Relaxed surfaces of ZnMg4O5 (I4/mmm)

Miller indices refer to the conventional cell with roughly a = 3.0 Å, c = 21.1 Å. A slab's termination, or an adsorbate's site, needn't be the most stable one. Unless it was free, the lattice is the bulk crystal's, which may come from another functional.

A (110) slab (16 Mg, 20 O and 4 Zn atoms), relaxed in r2SCAN:
40
Lattice="4.2194 0 0 -2.1097 10.5429 0 0 0 20.649" pbc="T T F"
O 2.11 0 7.087
Zn 0 0 7.151
O 0 2.115 7.151
Mg 2.11 2.102 7.186
Mg 0 4.224 7.197
O 2.11 4.216 7.15
O 0 6.326 7.15
Mg 2.11 6.319 7.197
Mg 0 8.441 7.186
O 2.11 8.428 7.151
Zn 2.11 0 9.237
O 0 0 9.273
Mg 0 2.093 9.27
O 2.11 2.128 9.273
O 0 4.217 9.276
Mg 2.11 4.221 9.271
Mg 0 6.322 9.271
O 2.11 6.326 9.276
O 0 8.415 9.273
Mg 2.11 8.45 9.27
Zn 0 0 11.412
O 2.11 0 11.376
O 0 2.128 11.376
Mg 2.11 2.093 11.38
Mg 0 4.221 11.378
O 2.11 4.217 11.373
O 0 6.326 11.373
Mg 2.11 6.322 11.378
O 2.11 8.415 11.376
Mg 0 8.45 11.38
Zn 2.11 0 13.498
Mg 0 2.102 13.463
O 2.11 2.115 13.498
O 0 4.216 13.499
Mg 2.11 4.224 13.452
Mg 0 6.319 13.452
O 2.11 6.326 13.499
O 0 8.428 13.498
Mg 2.11 8.441 13.463
O 0 0 13.562

A (110) slab with H added as an adsorbate (1 H, 32 Mg, 40 O and 8 Zn atoms), relaxed in r2SCAN with the first 40 atoms held:
81
Lattice="8.4387 0 0 -2.1097 10.5429 0 0 0 20.649" pbc="T T F"
O 2.11 0 5.837
O 6.329 0 5.837
Zn 0 0 5.901
Zn 4.219 0 5.901
O 0 2.115 5.901
Mg 2.11 2.102 5.936
O 4.219 2.115 5.901
Mg 6.329 2.102 5.936
Mg 0 4.224 5.947
O 2.11 4.216 5.9
Mg 4.219 4.224 5.947
O 6.329 4.216 5.9
O 0 6.326 5.9
Mg 2.11 6.319 5.947
O 4.219 6.326 5.9
Mg 6.329 6.319 5.947
Mg 0 8.441 5.936
O 2.11 8.428 5.901
Mg 4.219 8.441 5.936
O 6.329 8.428 5.901
O 0 0 8.023
Zn 2.11 0 7.987
O 4.219 0 8.023
Zn 6.329 0 7.987
Mg 0 2.093 8.02
O 2.11 2.128 8.023
Mg 4.219 2.093 8.02
O 6.329 2.128 8.023
O 0 4.217 8.026
Mg 2.11 4.221 8.021
O 4.219 4.217 8.026
Mg 6.329 4.221 8.021
Mg 0 6.322 8.021
O 2.11 6.326 8.026
Mg 4.219 6.322 8.021
O 6.329 6.326 8.026
O 0 8.415 8.023
O 4.219 8.415 8.023
Mg 2.11 8.45 8.02
Mg 6.329 8.45 8.02
Zn 0 0.001 10.05
Mg 2.11 2.096 10.147
O 4.219 2.117 10.131
Mg 6.329 2.096 10.147
Mg 0.001 4.23 10.126
O 2.107 4.217 10.117
Mg 4.219 4.22 10.125
O 6.332 4.214 10.117
O -0.003 6.329 10.117
Mg 2.111 6.323 10.125
O 4.222 6.326 10.117
Mg 6.328 6.312 10.126
Mg 0.001 8.447 10.147
O 2.11 8.426 10.132
Mg 4.219 8.447 10.147
O 2.06 0 10.172
Zn 4.219 0 10.163
O 6.379 0 10.172
O 0 2.102 10.156
O 6.329 8.44 10.157
O 2.097 2.137 12.247
Mg 4.219 2.126 12.236
O 6.341 2.138 12.248
Mg 0.001 2.19 12.248
O 0.002 4.236 12.24
Mg 2.117 4.236 12.206
O 4.217 4.22 12.238
Mg 6.322 4.233 12.206
Mg 0.008 6.31 12.207
O 2.112 6.323 12.238
Mg 4.212 6.307 12.206
O 6.327 6.307 12.24
O -0.013 8.405 12.249
Mg 2.111 8.417 12.237
O 4.232 8.406 12.248
Mg 6.328 8.354 12.249
Zn 2.189 0 12.316
O 4.22 0 12.306
Zn 6.249 0.001 12.316
O 0 0.001 12.768
H -0.001 0.001 13.747

A (110) slab with H added as an adsorbate (1 H, 32 Mg, 40 O and 8 Zn atoms, net moment 1 μB), relaxed in r2SCAN with the first 40 atoms held:
81
Lattice="8.4387 0 0 -2.1097 10.5429 0 0 0 20.649" pbc="T T F"
O 2.11 0 5.837
O 6.329 0 5.837
Zn 0 0 5.901
Zn 4.219 0 5.901
O 0 2.115 5.901
Mg 2.11 2.102 5.936
O 4.219 2.115 5.901
Mg 6.329 2.102 5.936
Mg 0 4.224 5.947
O 2.11 4.216 5.9
Mg 4.219 4.224 5.947
O 6.329 4.216 5.9
O 0 6.326 5.9
Mg 2.11 6.319 5.947
O 4.219 6.326 5.9
Mg 6.329 6.319 5.947
Mg 0 8.441 5.936
O 2.11 8.428 5.901
Mg 4.219 8.441 5.936
O 6.329 8.428 5.901
O 0 0 8.023
Zn 2.11 0 7.987
O 4.219 0 8.023
Zn 6.329 0 7.987
Mg 0 2.093 8.02
O 2.11 2.128 8.023
Mg 4.219 2.093 8.02
O 6.329 2.128 8.023
O 0 4.217 8.026
Mg 2.11 4.221 8.021
O 4.219 4.217 8.026
Mg 6.329 4.221 8.021
Mg 0 6.322 8.021
O 2.11 6.326 8.026
Mg 4.219 6.322 8.021
O 6.329 6.326 8.026
O 0 8.415 8.023
O 4.219 8.415 8.023
Mg 2.11 8.45 8.02
Mg 6.329 8.45 8.02
O 6.33 0 10.115
O -0.001 2.129 10.121
Mg 2.11 2.093 10.135
O 4.22 2.129 10.121
Mg 6.329 2.095 10.128
Mg 0.001 4.221 10.126
O 2.11 4.22 10.117
Mg 4.219 4.222 10.126
O 6.329 4.217 10.118
O 0 6.323 10.117
Mg 2.11 6.322 10.126
O 4.22 6.326 10.118
Mg 6.33 6.321 10.126
Mg 0 8.45 10.135
O 2.11 8.414 10.121
Mg 4.219 8.448 10.128
O 6.329 8.414 10.121
Zn 0.001 0 10.162
O 2.109 0 10.187
Zn 4.218 0 10.163
Zn 6.329 0 12.245
Mg -0.002 2.11 12.209
O 2.11 2.141 12.228
Mg 4.221 2.11 12.209
O 6.329 2.121 12.241
O -0.002 4.219 12.243
Mg 2.111 4.231 12.199
O 4.222 4.219 12.243
Mg 6.328 4.226 12.199
Mg -0.001 6.312 12.199
O 2.112 6.324 12.243
Mg 4.221 6.317 12.199
O 6.328 6.324 12.243
O 0 8.401 12.228
Mg 2.111 8.433 12.209
O 4.219 8.422 12.242
Mg 6.327 8.432 12.209
Zn 2.109 0 12.331
O 4.251 0 12.286
O 8.406 0 12.285
H 2.105 0 13.997

A (110) slab (32 Mg, 40 O and 8 Zn atoms), relaxed in r2SCAN with the first 40 atoms held:
80
Lattice="8.4387 0 0 -2.1097 10.5429 0 0 0 20.649" pbc="T T F"
O 2.11 0 5.837
O 6.329 0 5.837
Zn 0 0 5.901
Zn 4.219 0 5.901
O 0 2.115 5.901
Mg 2.11 2.102 5.936
O 4.219 2.115 5.901
Mg 6.329 2.102 5.936
Mg 0 4.224 5.947
O 2.11 4.216 5.9
Mg 4.219 4.224 5.947
O 6.329 4.216 5.9
O 0 6.326 5.9
Mg 2.11 6.319 5.947
O 4.219 6.326 5.9
Mg 6.329 6.319 5.947
Mg 0 8.441 5.936
O 2.11 8.428 5.901
Mg 4.219 8.441 5.936
O 6.329 8.428 5.901
O 0 0 8.023
Zn 2.11 0 7.987
O 4.219 0 8.023
Zn 6.329 0 7.987
Mg 0 2.093 8.02
O 2.11 2.128 8.023
Mg 4.219 2.093 8.02
O 6.329 2.128 8.023
O 0 4.217 8.026
Mg 2.11 4.221 8.021
O 4.219 4.217 8.026
Mg 6.329 4.221 8.021
Mg 0 6.322 8.021
O 2.11 6.326 8.026
Mg 4.219 6.322 8.021
O 6.329 6.326 8.026
O 0 8.415 8.023
O 4.219 8.415 8.023
Mg 2.11 8.45 8.02
Mg 6.329 8.45 8.02
O 2.11 0 10.124
O 6.329 0 10.124
O 0 2.126 10.124
Mg 2.11 2.094 10.128
O 4.22 2.126 10.126
Mg 6.329 2.094 10.128
Mg 0 4.22 10.129
O 2.11 4.217 10.12
Mg 4.219 4.221 10.128
O 6.329 4.218 10.12
O 0 6.326 10.121
Mg 2.11 6.322 10.129
O 4.219 6.326 10.12
Mg 6.329 6.322 10.129
Mg 0.001 8.449 10.128
O 2.11 8.417 10.126
Mg 4.219 8.449 10.128
O 6.329 8.417 10.124
Zn 0 0.001 10.161
Zn 4.219 0 10.164
Zn 2.11 0 12.245
Zn 6.329 0 12.246
Mg 0 2.099 12.211
O 2.112 2.117 12.246
Mg 4.22 2.103 12.212
O 6.327 2.117 12.247
O 0 4.216 12.247
Mg 2.11 4.224 12.201
O 4.219 4.218 12.247
Mg 6.33 4.224 12.201
Mg 0 6.318 12.202
O 2.11 6.325 12.247
Mg 4.22 6.319 12.202
O 6.329 6.327 12.246
O 0.002 8.426 12.248
Mg 2.11 8.44 12.213
O 4.218 8.426 12.247
Mg 6.329 8.444 12.212
O 0 0.001 12.318
O 4.22 0 12.311
